Relaxed structures from a DFT study of Li on Zn's site next to W on In's site in InGaZnO4 (P2/m); Ga and Zn ordered in rows, on the In site with 6 O at 2.15 to 2.21 Å

They can include metastable forms, forms that only their symmetry keeps from distorting, and reference structures, such as a clean host or a free molecule. Many lattices were held, and may come from another functional. Learned potentials proposed many of the starting structures, and made any amorphous part.

A supercell with the defect (24 Ga, 23 In, 1 Li, 96 O, 1 W and 23 Zn atoms, charge +2), relaxed in r2SCAN:
168
Lattice="-6.6269 -7.6318 8.5523 -6.6422 7.5823 -8.6074 -3.3892 -9.5682 -8.6349" pbc="T T T"
O -9.977 -1.979 -14.993
O -13.33 -5.816 -12.875
O -6.693 -5.791 -12.809
O -8.344 -2.913 -12.787
O -10.023 -5.8 -12.696
O -11.685 -2.978 -12.718
O -8.222 2.87 -12.63
In -8.499 0.824 -12.197
In -11.696 -4.865 -11.682
In -8.368 -4.852 -11.725
In -10.052 -2.012 -11.695
In -6.723 -2.012 -11.49
O -8.357 -0.861 -10.87
O -11.727 -6.778 -10.678
O -6.735 -3.976 -10.657
O -8.366 -6.74 -10.571
O -10.002 -3.884 -10.576
O -6.594 -1.885 -8.848
Zn -8.318 -0.951 -8.811
Zn -9.943 1.82 -8.802
Zn -11.715 -6.75 -8.683
Zn -5.035 -6.715 -8.663
Zn -6.696 -3.854 -8.662
Ga -13.381 -9.584 -8.57
Ga -6.726 -9.578 -8.59
Ga -8.37 -6.731 -8.638
Ga -9.999 -3.858 -8.644
Ga -11.663 -1.041 -8.613
Ga -8.325 4.704 -8.575
O -9.992 -1.969 -8.476
Ga -5.017 -0.985 -8.53
Ga -6.619 1.851 -8.481
O -6.694 3.717 -8.475
O -13.466 -7.684 -8.413
O -6.761 -7.69 -8.409
O -11.619 -4.765 -8.357
O -8.409 -4.85 -8.387
O -8.234 0.945 -8.36
O -9.968 -7.661 -8.33
O -4.985 -4.767 -8.29
O -13.393 -9.612 -6.513
O -6.738 -9.594 -6.469
O -11.636 -6.695 -6.468
O -11.666 -1.053 -6.509
O -5.12 -1.091 -6.49
O -8.328 4.674 -6.49
O -8.414 -6.743 -6.419
O -5.005 -6.66 -6.392
O -10.054 -3.87 -6.434
O -3.382 -3.864 -6.439
O -6.637 -3.759 -6.408
O -8.206 -0.992 -6.425
O -6.693 1.846 -6.433
O -9.888 1.851 -6.354
O -9.991 -9.523 -6.285
Li -13.34 -7.679 -6.278
Ga -11.639 -4.852 -6.282
O -13.23 -3.861 -6.304
O -4.936 4.762 -6.308
Ga -14.969 -10.539 -6.186
Ga -8.359 -10.51 -6.197
Ga -3.394 -7.669 -6.178
Ga -10.047 -7.634 -6.234
Ga -5.009 -4.779 -6.153
Zn -5.04 -10.536 -6.091
Zn -6.696 -7.655 -6.081
Zn -8.344 -4.805 -6.091
Zn -9.953 -1.933 -6.081
Ga -8.288 0.894 -6.133
Zn -11.727 -10.48 -6.035
Zn -3.347 -1.942 -6.022
Zn -4.974 0.899 -6.032
Zn -6.637 3.789 -6.022
O -15.062 -6.817 -5.916
Ga -6.677 -1.949 -5.944
O -8.366 -10.508 -4.251
O -10.033 -13.365 -4.165
O -3.633 -7.792 -4.238
O -10.169 -7.525 -4.19
O -11.602 -5.051 -4.194
O -5.037 -4.78 -4.212
O -13.27 -1.946 -4.222
O -8.285 0.871 -4.201
O -6.708 -7.651 -4.096
O -13.002 -7.542 -4.092
O -8.311 -4.787 -4.077
O -9.929 -1.921 -4.09
O -6.669 -1.944 -4.091
O -3.326 -1.916 -4.052
O -11.601 0.902 -4.134
O -4.962 0.908 -4.069
O -11.691 -10.433 -4.007
In -8.357 -12.431 -3.209
In -11.669 -12.466 -3.094
In -9.974 -9.589 -3.109
In -6.688 -9.58 -3.112
W -11.682 -6.7 -3.129
In -8.327 -6.702 -3.088
In -13.296 -3.812 -3.074
In -9.935 -3.829 -3.083
In -3.341 -3.841 -3.051
In -11.616 -0.98 -3.072
In -9.946 1.849 -3.136
In -5.069 -6.716 -3.047
In -6.648 -3.854 -3.01
In -8.326 -0.975 -2.966
In -4.973 -0.977 -2.991
In -1.674 -0.958 -3.026
In -6.64 1.862 -3.047
In -3.32 1.883 -3.038
O -3.328 -5.808 -2.182
O -11.668 -14.39 -2.095
O -8.373 -14.326 -2.096
O -6.757 -11.504 -2.105
O -8.389 -8.616 -2.111
O -10.11 -5.841 -2.12
O -11.628 -2.966 -2.122
O -9.984 -11.492 -1.981
O -11.5 -8.286 -2.026
O -12.893 -5.842 -1.973
O -4.998 -2.912 -2.018
O -6.653 -0.036 -2.03
O -5.06 -8.644 -1.938
O -6.692 -5.752 -1.931
O -8.316 -2.913 -1.919
O -1.677 -2.867 -1.914
O -9.983 -0.007 -1.926
O -3.324 -0.012 -1.902
Ga -8.357 -14.339 -0.239
Zn -6.701 -11.476 -0.142
Zn -8.329 -8.621 -0.106
Zn -9.959 -5.763 -0.083
Zn -11.616 -2.911 -0.094
Zn -6.661 -0.024 -0.056
Ga -10.002 -11.497 -0.033
Ga -6.66 -5.754 0.023
Ga -8.323 -2.874 0.033
Zn -4.983 -2.887 -0.037
O -10.048 -9.602 0.113
O -8.387 -12.521 0.236
O -5.027 -6.72 0.156
O -6.71 -3.864 0.218
O -11.583 -0.994 0.249
O -8.36 -0.991 0.159
O -1.724 -0.988 0.211
O -9.89 -15.218 0.33
O -6.641 -9.559 0.3
O -11.639 -6.75 0.279
O -8.273 -6.691 0.265
O -9.919 -3.838 0.281
O -3.284 -3.844 0.294
O -4.958 -0.936 0.344
O -6.686 -5.78 2.128
O -8.272 -8.588 2.231
O -9.896 -5.72 2.24
O -8.353 -2.854 2.153
O -4.91 -2.843 2.262
Ga -6.64 -9.551 2.436
Ga -8.295 -6.702 2.441
Ga -9.94 -3.831 2.444
Ga -3.296 -3.842 2.423
Zn -8.299 -12.449 2.468
Zn -4.965 -6.693 2.491
Zn -6.646 -3.82 2.491
O -8.308 -6.709 4.376
In -6.646 -5.742 5.447
O -6.653 -7.629 6.534
Zn -6.631 -7.631 8.523
